Relaxed surfaces of LaCoIn4 (Cmcm)

Miller indices refer to the conventional cell with roughly a = 4.5 Å, b = 16.9 Å, c = 7.2 Å. A slab's termination, or an adsorbate's site, needn't be the most stable one. Unless it was free, the lattice is the bulk crystal's, which may come from another functional.

A (112) slab with N added as an adsorbate (12 Co, 48 In, 12 La and 1 N atoms), relaxed in RPBE with the first 38 atoms held:
73
Lattice="13.2678 0 0 -4.2728 15.5229 0 0 0 22.9109" pbc="T T F"
In 3.037 3.513 6.481
In 7.534 11.274 6.481
In 6.901 0.066 6.843
In -1.869 7.827 6.843
Co 4.602 1.373 6.941
Co 9.1 9.135 6.941
In 6.247 3.371 6.964
In -2.524 11.133 6.964
In 9.242 2.253 7.282
La 1.362 6.507 7.255
In 0.471 10.014 7.282
La 5.86 14.269 7.255
In 12.402 1.444 7.406
In 11.845 4.552 7.448
In 4.855 6.22 7.435
In 3.631 9.205 7.406
In 3.075 12.314 7.448
In 9.353 13.982 7.435
La 8.613 5.865 7.783
La -0.157 13.626 7.783
In 2.261 0.933 7.963
In 6.758 8.695 7.963
Co 0.912 3.41 8.065
Co 5.409 11.172 8.065
In 5.253 0.977 9.39
Co 11.167 6.301 9.371
In 9.751 8.739 9.39
Co 2.397 14.063 9.371
In 8.405 0.537 9.934
La 3.527 3.851 9.904
In -0.365 8.298 9.934
La 8.024 11.612 9.904
In 0.378 5.12 10.067
In 4.875 12.881 10.067
In 7.162 3.536 10.205
In 2.777 7.417 10.205
In -1.608 11.297 10.205
In 7.275 15.178 10.205
In 0.721 1.921 10.311
In 5.155 9.719 10.341
In 5.922 6.538 10.503
La 2.011 10.979 10.491
In -2.873 14.289 10.507
La 10.779 3.136 10.775
Co 3.149 0.762 11.029
In 9.078 6.105 11.015
Co 7.635 8.548 10.998
In 0.277 13.853 11.024
Co 0.287 3.732 12.312
Co 4.618 11.438 12.347
In 3.208 13.856 12.377
In -1.177 6.105 12.541
La 5.711 1.233 12.628
N 12.07 2.752 12.7
La 10.185 8.9 12.688
In 6.956 10.272 12.941
In 2.536 2.533 12.965
In 1.997 5.696 12.965
In 0.678 8.64 12.972
In 6.41 13.381 12.981
In 9.561 12.588 13.149
In 9.231 0.751 13.216
In 5.052 4.878 13.184
La 4.156 8.367 13.177
La 12.819 0.723 13.27
In 8.016 3.859 13.31
Co 9.678 5.918 13.487
In -0.735 11.474 13.467
Co 0.904 13.473 13.491
In 7.34 7.092 13.642
In -1.365 14.817 13.58
In 2.462 11.317 13.925
In 10.956 3.796 14.504

A (112) slab with N added as an adsorbate (12 Co, 48 In, 12 La and 1 N atoms), relaxed in RPBE with the first 38 atoms held:
73
Lattice="13.2678 0 0 -4.2728 15.5229 0 0 0 22.9109" pbc="T T F"
In 3.037 3.513 6.481
In 7.534 11.274 6.481
In 6.901 0.066 6.843
In -1.869 7.827 6.843
Co 4.602 1.373 6.941
Co 9.1 9.135 6.941
In 6.247 3.371 6.964
In -2.524 11.133 6.964
In 9.242 2.253 7.282
La 1.362 6.507 7.255
In 0.471 10.014 7.282
La 5.86 14.269 7.255
In 12.402 1.444 7.406
In 11.845 4.552 7.448
In 4.855 6.22 7.435
In 3.631 9.205 7.406
In 3.075 12.314 7.448
In 9.353 13.982 7.435
La 8.613 5.865 7.783
La -0.157 13.626 7.783
In 2.261 0.933 7.963
In 6.758 8.695 7.963
Co 0.912 3.41 8.065
Co 5.409 11.172 8.065
In 5.253 0.977 9.39
Co 11.167 6.301 9.371
In 9.751 8.739 9.39
Co 2.397 14.063 9.371
In 8.405 0.537 9.934
La 3.527 3.851 9.904
In -0.365 8.298 9.934
La 8.024 11.612 9.904
In 0.378 5.12 10.067
In 4.875 12.881 10.067
In 7.162 3.536 10.205
In 2.777 7.417 10.205
In -1.608 11.297 10.205
In 7.275 15.178 10.205
In 0.644 1.949 10.322
In 5.162 9.722 10.342
La 10.791 3.234 10.513
In 5.921 6.545 10.489
La 1.989 10.989 10.489
In -2.866 14.275 10.457
Co 3.081 0.775 10.929
In 9.068 6.108 11.023
Co 7.642 8.542 11.013
In 0.268 13.866 11.033
Co 0.12 3.661 12.328
Co 4.694 11.431 12.356
In 3.286 13.839 12.355
In -1.189 6.133 12.465
La 10.253 8.96 12.636
La 5.702 1.148 12.85
In 2.45 2.515 12.891
In 9.446 0.836 13.011
In 1.942 5.609 12.986
In 0.742 8.563 12.999
In 7.008 10.258 12.963
In 5.101 4.855 13.145
In 9.619 12.495 13.11
In 6.424 13.385 13.057
La 12.931 0.555 13.151
La 4.21 8.324 13.16
In -0.632 11.406 13.361
In 8.089 3.722 13.463
Co 9.734 5.711 13.466
Co 0.973 13.475 13.536
In 7.44 7.025 13.595
In -1.523 14.889 13.585
In 11.277 3.552 13.923
In 2.535 11.27 13.881
N 0.677 15.017 14.208

A (112) slab (12 Co, 48 In and 12 La atoms), relaxed in RPBE with the first 38 atoms held:
72
Lattice="13.2678 0 0 -4.2728 15.5229 0 0 0 22.9109" pbc="T T F"
In 3.037 3.513 6.481
In 7.534 11.274 6.481
In 6.901 0.066 6.843
In -1.869 7.827 6.843
Co 4.602 1.373 6.941
Co 9.1 9.135 6.941
In 6.247 3.371 6.964
In -2.524 11.133 6.964
In 9.242 2.253 7.282
La 1.362 6.507 7.255
In 0.471 10.014 7.282
La 5.86 14.269 7.255
In 12.402 1.444 7.406
In 11.845 4.552 7.448
In 4.855 6.22 7.435
In 3.631 9.205 7.406
In 3.075 12.314 7.448
In 9.353 13.982 7.435
La 8.613 5.865 7.783
La -0.157 13.626 7.783
In 2.261 0.933 7.963
In 6.758 8.695 7.963
Co 0.912 3.41 8.065
Co 5.409 11.172 8.065
In 5.253 0.977 9.39
Co 11.167 6.301 9.371
In 9.751 8.739 9.39
Co 2.397 14.063 9.371
In 8.405 0.537 9.934
La 3.527 3.851 9.904
In -0.365 8.298 9.934
La 8.024 11.612 9.904
In 0.378 5.12 10.067
In 4.875 12.881 10.067
In 7.162 3.536 10.205
In 2.777 7.417 10.205
In -1.608 11.297 10.205
In 7.275 15.178 10.205
In 0.679 1.947 10.343
In 5.174 9.708 10.342
La 10.795 3.217 10.495
In 5.923 6.533 10.499
La 2.027 10.979 10.501
In -2.843 14.297 10.494
Co 3.16 0.769 11.027
In 9.075 6.088 11.022
Co 7.654 8.532 11.026
In 0.306 13.85 11.024
Co 0.176 3.657 12.338
Co 4.662 11.412 12.341
In -1.187 6.128 12.474
In 3.316 13.888 12.479
La 5.728 1.191 12.635
La 10.222 8.955 12.632
In 9.481 0.84 12.978
In 2.5 2.506 12.964
In 1.949 5.618 12.985
In 0.707 8.603 12.989
In 6.995 10.265 12.967
In 6.45 13.375 12.986
La 12.984 0.541 13.159
In 5.092 4.807 13.172
La 4.208 8.308 13.16
In 9.599 12.568 13.153
In 8.087 3.686 13.461
Co 9.736 5.674 13.462
In -0.681 11.456 13.464
Co 0.966 13.451 13.468
In 7.439 6.992 13.591
In -1.332 14.761 13.599
In 11.3 3.529 13.899
In 2.523 11.296 13.909
